Relaxed surfaces of IrPd2Te2Si (Pnma)

Miller indices refer to the conventional cell with roughly a = 5.6 Å, b = 3.8 Å, c = 21.5 Å. A slab's termination, or an adsorbate's site, needn't be the most stable one. Unless it was free, the lattice is the bulk crystal's, which may come from another functional.

A (001) slab (4 Ir, 8 Pd, 4 Si and 8 Te atoms), relaxed in RPBE with the first 12 atoms held:
24
Lattice="3.8431 0 0 0 5.5423 0 0 0 35.3779" pbc="T T F"
Te 2.882 1.812 5.918
Pd 0.961 0.2 6.999
Pd 0.961 2.942 7.584
Te 2.882 4.586 8.509
Te 0.961 1.762 10.152
Ir 2.882 0.005 11.161
Pd 2.882 2.814 11.813
Si 0.961 4.645 12.317
Si 2.882 0.897 13.441
Pd 0.961 2.728 13.946
Ir 0.961 5.537 14.597
Te 2.882 3.78 15.606
Te 0.961 0.901 17.269
Pd 2.882 2.647 18.124
Pd 2.882 5.415 18.985
Te 0.961 3.675 19.847
Te 2.882 1.005 21.507
Ir 0.961 2.74 22.483
Pd 0.961 5.456 23.176
Si 2.882 3.672 23.623
Si 0.961 1.785 24.793
Pd 2.882 0.036 25.401
Ir 2.882 2.774 25.774
Te 0.961 4.383 27.011

A (001) slab with H added as an adsorbate (1 H, 8 Ir, 16 Pd, 8 Si and 16 Te atoms), relaxed in RPBE with the first 24 atoms held:
49
Lattice="3.8431 5.5423 0 -3.8431 5.5423 0 0 0 35.3779" pbc="T T F"
Te -0.961 1.812 5.918
Te -0.961 7.354 5.918
Pd -2.882 5.742 6.999
Pd 0.961 5.742 6.999
Pd 0.961 2.942 7.584
Pd 0.961 8.485 7.584
Te -0.961 4.586 8.509
Te 2.882 4.586 8.509
Te 0.961 1.762 10.152
Te 0.961 7.304 10.152
Ir -0.961 5.547 11.161
Ir 2.882 5.547 11.161
Pd -0.961 2.814 11.813
Pd -0.961 8.356 11.813
Si -2.882 4.645 12.317
Si 0.961 4.645 12.317
Si -0.961 6.439 13.441
Si 2.882 6.439 13.441
Pd 0.961 2.728 13.946
Pd 0.961 8.27 13.946
Ir -2.882 5.537 14.597
Ir 0.961 5.537 14.597
Te -0.961 3.78 15.606
Te -0.961 9.323 15.606
Te -2.882 6.447 17.269
Te 0.96 6.447 17.269
Pd -0.961 2.647 18.127
Pd -0.961 8.187 18.127
Pd -0.961 5.416 18.99
Pd 2.882 5.422 18.989
Te 0.965 3.675 19.846
Te 0.956 9.217 19.846
Te -0.961 6.542 21.521
Te 2.882 6.563 21.512
Ir 0.969 2.76 22.503
Ir 0.953 8.302 22.503
Pd -2.897 5.485 23.199
Pd 0.975 5.485 23.199
Si -0.961 3.676 23.627
Si -0.961 9.233 23.674
Si 0.963 1.849 24.781
Si 0.958 7.391 24.781
Pd -0.961 5.522 25.367
Pd 2.882 5.564 25.396
Ir -0.961 8.29 25.825
Ir -0.961 2.762 25.9
H 2.882 6.896 26.796
Te -2.854 4.37 27.062
Te 0.932 4.37 27.062

A (001) slab with H added as an adsorbate (1 H, 8 Ir, 16 Pd, 8 Si and 16 Te atoms), relaxed in RPBE with the first 24 atoms held:
49
Lattice="3.8431 5.5423 0 -3.8431 5.5423 0 0 0 35.3779" pbc="T T F"
Te -2.882 4.42 5.852
Te 0.961 4.42 5.852
Ir -0.961 2.808 7.08
Ir -0.961 8.35 7.08
Pd -0.961 5.613 7.468
Pd 2.882 5.613 7.468
Si 0.961 1.814 8.061
Si 0.961 7.357 8.061
Si -0.961 3.702 9.233
Si -0.961 9.244 9.233
Pd -2.882 5.499 9.704
Pd 0.961 5.499 9.704
Ir 0.961 2.766 10.355
Ir 0.961 8.309 10.355
Te -0.961 6.551 11.365
Te 2.882 6.551 11.365
Te 0.961 3.666 13.03
Te 0.961 9.209 13.03
Pd -0.961 5.41 13.882
Pd 2.882 5.41 13.882
Pd -0.961 2.639 14.754
Pd -0.961 8.182 14.754
Te -2.882 6.437 15.606
Te 0.961 6.437 15.606
Te -0.963 3.779 17.277
Te -0.959 9.321 17.277
Ir -2.882 5.532 18.291
Ir 0.961 5.533 18.271
Pd 0.961 2.715 18.945
Pd 0.961 8.265 18.956
Si -0.955 6.444 19.439
Si 2.877 6.444 19.439
Si 0.961 4.631 20.532
Si -2.882 4.655 20.569
Pd -0.958 2.797 21.104
Pd -0.964 8.34 21.104
Ir -0.935 5.538 21.716
Ir 2.857 5.538 21.716
Te 0.961 1.703 22.775
Te 0.961 7.3 22.772
Te -0.915 4.561 24.335
Te 2.836 4.561 24.335
Pd 0.961 2.931 25.382
Pd 0.961 8.542 25.463
Pd 0.961 5.785 25.843
Pd -2.882 5.75 25.88
H -2.882 4.229 26.681
Te -0.942 1.745 27.045
Te -0.979 7.287 27.045

A (001) slab with S added as an adsorbate (8 Ir, 16 Pd, 1 S, 8 Si and 16 Te atoms), relaxed in RPBE with the first 24 atoms held:
49
Lattice="3.8431 5.5423 0 -3.8431 5.5423 0 0 0 35.3779" pbc="T T F"
Te -0.961 1.812 5.918
Te -0.961 7.354 5.918
Pd -2.882 5.742 6.999
Pd 0.961 5.742 6.999
Pd 0.961 2.942 7.584
Pd 0.961 8.485 7.584
Te -0.961 4.586 8.509
Te 2.882 4.586 8.509
Te 0.961 1.762 10.152
Te 0.961 7.304 10.152
Ir -0.961 5.547 11.161
Ir 2.882 5.547 11.161
Pd -0.961 2.814 11.813
Pd -0.961 8.356 11.813
Si -2.882 4.645 12.317
Si 0.961 4.645 12.317
Si -0.961 6.439 13.441
Si 2.882 6.439 13.441
Pd 0.961 2.728 13.946
Pd 0.961 8.27 13.946
Ir -2.882 5.537 14.597
Ir 0.961 5.537 14.597
Te -0.961 3.78 15.606
Te -0.961 9.323 15.606
Te -2.883 6.443 17.267
Te 0.962 6.441 17.268
Pd -0.96 2.64 18.127
Pd -0.961 8.185 18.125
Pd -0.962 5.415 18.991
Pd 2.885 5.415 18.999
Te 0.959 3.671 19.849
Te 0.964 9.211 19.847
Te 2.884 6.546 21.532
Te -0.962 6.563 21.494
Ir 0.969 2.767 22.509
Ir 0.952 8.309 22.507
Pd -2.878 5.491 23.212
Pd 0.958 5.487 23.209
Si -0.962 3.693 23.658
Si -0.959 9.2 23.691
Si 0.941 1.87 24.762
Si 0.985 7.4 24.756
Pd 2.885 5.487 25.417
Pd -0.961 5.559 25.365
Ir -0.964 2.766 25.842
Ir -0.953 8.224 26.017
Te -2.917 4.362 27.094
Te 0.995 4.36 27.085
S -0.952 6.606 27.625

A (001) slab with S added as an adsorbate (8 Ir, 16 Pd, 1 S, 8 Si and 16 Te atoms), relaxed in RPBE with the first 24 atoms held:
49
Lattice="3.8431 5.5423 0 -3.8431 5.5423 0 0 0 35.3779" pbc="T T F"
Te -0.961 1.812 5.918
Te -0.961 7.354 5.918
Pd -2.882 5.742 6.999
Pd 0.961 5.742 6.999
Pd 0.961 2.942 7.584
Pd 0.961 8.485 7.584
Te -0.961 4.586 8.509
Te 2.882 4.586 8.509
Te 0.961 1.762 10.152
Te 0.961 7.304 10.152
Ir -0.961 5.547 11.161
Ir 2.882 5.547 11.161
Pd -0.961 2.814 11.813
Pd -0.961 8.356 11.813
Si -2.882 4.645 12.317
Si 0.961 4.645 12.317
Si -0.961 6.439 13.441
Si 2.882 6.439 13.441
Pd 0.961 2.728 13.946
Pd 0.961 8.27 13.946
Ir -2.882 5.537 14.597
Ir 0.961 5.537 14.597
Te -0.961 3.78 15.606
Te -0.961 9.323 15.606
Te -2.882 6.442 17.263
Te 0.961 6.444 17.279
Pd -0.95 2.643 18.125
Pd -0.972 8.185 18.125
Pd -0.963 5.414 18.993
Pd 2.885 5.414 18.993
Te 0.961 9.214 19.827
Te 0.961 3.67 19.868
Te -0.974 6.523 21.527
Te 2.895 6.523 21.527
Ir 0.961 8.271 22.419
Ir 0.961 2.732 22.526
Pd -2.882 5.429 23.218
Pd 0.961 5.447 23.241
Si -0.988 3.603 23.691
Si -0.934 9.146 23.691
Si 0.961 7.431 24.698
Si 0.961 1.773 24.794
Pd -1.031 5.443 25.431
Pd 2.952 5.443 25.431
Ir -0.983 2.644 25.858
Ir -0.939 8.187 25.858
Te -2.882 4.24 27.122
Te 0.961 5.619 27.259
S 0.961 3.105 27.403
